Relaxed structures: YZrB4

In YZrB4, every Zr atom was replaced by Sc, Ti or Hf. Each began in the structure of YZrB4, and the atoms and the lattice relaxed within its symmetry.

YZrB4 (P6/mmm), relaxed in OFR2 (VASP):
{"group": "P6/mmm", "cell": {"a": 3.218, "c": 7.405}, "sites": [["B", "4h", "1/3", "2/3", 0.2644], ["Y", "1a", 0, 0, 0], ["Zr", "1b", 0, 0, 0.5]]}

YZrB4 (P6/mmm), relaxed in r2SCAN+rVV10 (our DFT code):
{"group": "P6/mmm", "cell": {"a": 3.215, "c": 7.434}, "sites": [["B", "4h", "1/3", "2/3", 0.2647], ["Y", "1a", 0, 0, 0], ["Zr", "1b", 0, 0, 0.5]]}

YZrB4 (P6/mmm), relaxed in HSE06 (our DFT code):
{"group": "P6/mmm", "cell": {"a": 3.211, "c": 7.398}, "sites": [["B", "4h", "1/3", "2/3", 0.2649], ["Y", "1a", 0, 0, 0], ["Zr", "1b", 0, 0, 0.5]]}

YZrB4 (P6/mmm), relaxed in HSE12 (our DFT code):
{"group": "P6/mmm", "cell": {"a": 3.209, "c": 7.39}, "sites": [["B", "4h", "1/3", "2/3", 0.2649], ["Y", "1a", 0, 0, 0], ["Zr", "1b", 0, 0, 0.5]]}

YScB4 (P6/mmm), relaxed in LDA (Quantum ESPRESSO):
{"group": "P6/mmm", "cell": {"a": 3.169, "c": 7.275}, "sites": [["B", "4h", "1/3", "2/3", 0.2663], ["Sc", "1b", 0, 0, 0.5], ["Y", "1a", 0, 0, 0]]}

YScB4 (P6/mmm), relaxed in OFR2 (VASP):
{"group": "P6/mmm", "cell": {"a": 3.216, "c": 7.369}, "sites": [["B", "4h", "1/3", "2/3", 0.2649], ["Sc", "1b", 0, 0, 0.5], ["Y", "1a", 0, 0, 0]]}

YScB4 (P6/mmm), relaxed in HSE12 (our DFT code):
{"group": "P6/mmm", "cell": {"a": 3.207, "c": 7.368}, "sites": [["B", "4h", "1/3", "2/3", 0.2651], ["Sc", "1b", 0, 0, 0.5], ["Y", "1a", 0, 0, 0]]}

YTiB4 (P6/mmm), relaxed in PBEsol (our DFT code):
{"group": "P6/mmm", "cell": {"a": 3.118, "c": 7.09}, "sites": [["B", "4h", "1/3", "2/3", 0.2802], ["Ti", "1b", 0, 0, 0.5], ["Y", "1a", 0, 0, 0]]}

YTiB4 (P6/mmm), relaxed in LDA (Quantum ESPRESSO):
{"group": "P6/mmm", "cell": {"a": 3.095, "c": 7.047}, "sites": [["B", "4h", "1/3", "2/3", 0.2807], ["Ti", "1b", 0, 0, 0.5], ["Y", "1a", 0, 0, 0]]}

YTiB4 (P6/mmm), relaxed in OFR2 (VASP):
{"group": "P6/mmm", "cell": {"a": 3.134, "c": 7.141}, "sites": [["B", "4h", "1/3", "2/3", 0.2797], ["Ti", "1b", 0, 0, 0.5], ["Y", "1a", 0, 0, 0]]}

YTiB4 (P6/mmm), relaxed in HSE06 (our DFT code):
{"group": "P6/mmm", "cell": {"a": 3.124, "c": 7.125}, "sites": [["B", "4h", "1/3", "2/3", 0.2804], ["Ti", "1b", 0, 0, 0.5], ["Y", "1a", 0, 0, 0]]}

YTiB4 (P6/mmm), relaxed in HSE12 (our DFT code):
{"group": "P6/mmm", "cell": {"a": 3.122, "c": 7.111}, "sites": [["B", "4h", "1/3", "2/3", 0.2805], ["Ti", "1b", 0, 0, 0.5], ["Y", "1a", 0, 0, 0]]}

YHfB4 (P6/mmm), relaxed in PBEsol (our DFT code):
{"group": "P6/mmm", "cell": {"a": 3.185, "c": 7.303}, "sites": [["B", "4h", "1/3", "2/3", 0.2679], ["Hf", "1b", 0, 0, 0.5], ["Y", "1a", 0, 0, 0]]}

YHfB4 (P6/mmm), relaxed in LDA (Quantum ESPRESSO):
{"group": "P6/mmm", "cell": {"a": 3.162, "c": 7.265}, "sites": [["B", "4h", "1/3", "2/3", 0.268], ["Hf", "1b", 0, 0, 0.5], ["Y", "1a", 0, 0, 0]]}

YHfB4 (P6/mmm), relaxed in OFR2 (VASP):
{"group": "P6/mmm", "cell": {"a": 3.198, "c": 7.344}, "sites": [["B", "4h", "1/3", "2/3", 0.268], ["Hf", "1b", 0, 0, 0.5], ["Y", "1a", 0, 0, 0]]}

YHfB4 (P6/mmm), relaxed in r2SCAN+rVV10 (our DFT code):
{"group": "P6/mmm", "cell": {"a": 3.195, "c": 7.371}, "sites": [["B", "4h", "1/3", "2/3", 0.2683], ["Hf", "1b", 0, 0, 0.5], ["Y", "1a", 0, 0, 0]]}

YHfB4 (P6/mmm), relaxed in HSE06 (our DFT code):
{"group": "P6/mmm", "cell": {"a": 3.196, "c": 7.355}, "sites": [["B", "4h", "1/3", "2/3", 0.2674], ["Hf", "1b", 0, 0, 0.5], ["Y", "1a", 0, 0, 0]]}

YHfB4 (P6/mmm), relaxed in HSE12 (our DFT code):
{"group": "P6/mmm", "cell": {"a": 3.195, "c": 7.349}, "sites": [["B", "4h", "1/3", "2/3", 0.2673], ["Hf", "1b", 0, 0, 0.5], ["Y", "1a", 0, 0, 0]]}

YTiB4 (P6/mmm), held on the lattice of YZrB4, relaxed in r2SCAN (our DFT code):
{"group": "P6/mmm", "cell": {"a": 3.219, "c": 7.449}, "sites": [["B", "4h", "1/3", "2/3", 0.2813], ["Ti", "1b", 0, 0, 0.5], ["Y", "1a", 0, 0, 0]]}

YTiB4 (P6/mmm), held on the lattice of YZrB4, relaxed in PBEsol (our DFT code):
{"group": "P6/mmm", "cell": {"a": 3.201, "c": 7.357}, "sites": [["B", "4h", "1/3", "2/3", 0.2813], ["Ti", "1b", 0, 0, 0.5], ["Y", "1a", 0, 0, 0]]}

YTiB4 (P6/mmm), held on the lattice of YZrB4, relaxed in LDA (Quantum ESPRESSO):
{"group": "P6/mmm", "cell": {"a": 3.179, "c": 7.317}, "sites": [["B", "4h", "1/3", "2/3", 0.2819], ["Ti", "1b", 0, 0, 0.5], ["Y", "1a", 0, 0, 0]]}

YTiB4 (P6/mmm), held on the lattice of YZrB4, relaxed in OFR2 (VASP):
{"group": "P6/mmm", "cell": {"a": 3.218, "c": 7.405}, "sites": [["B", "4h", "1/3", "2/3", 0.2806], ["Ti", "1b", 0, 0, 0.5], ["Y", "1a", 0, 0, 0]]}

YTiB4 (P6/mmm), held on the lattice of YZrB4, relaxed in HSE06 (our DFT code):
{"group": "P6/mmm", "cell": {"a": 3.211, "c": 7.398}, "sites": [["B", "4h", "1/3", "2/3", 0.2817], ["Ti", "1b", 0, 0, 0.5], ["Y", "1a", 0, 0, 0]]}

YTiB4 (P6/mmm), held on the lattice of YZrB4, relaxed in HSE12 (our DFT code):
{"group": "P6/mmm", "cell": {"a": 3.209, "c": 7.39}, "sites": [["B", "4h", "1/3", "2/3", 0.2819], ["Ti", "1b", 0, 0, 0.5], ["Y", "1a", 0, 0, 0]]}
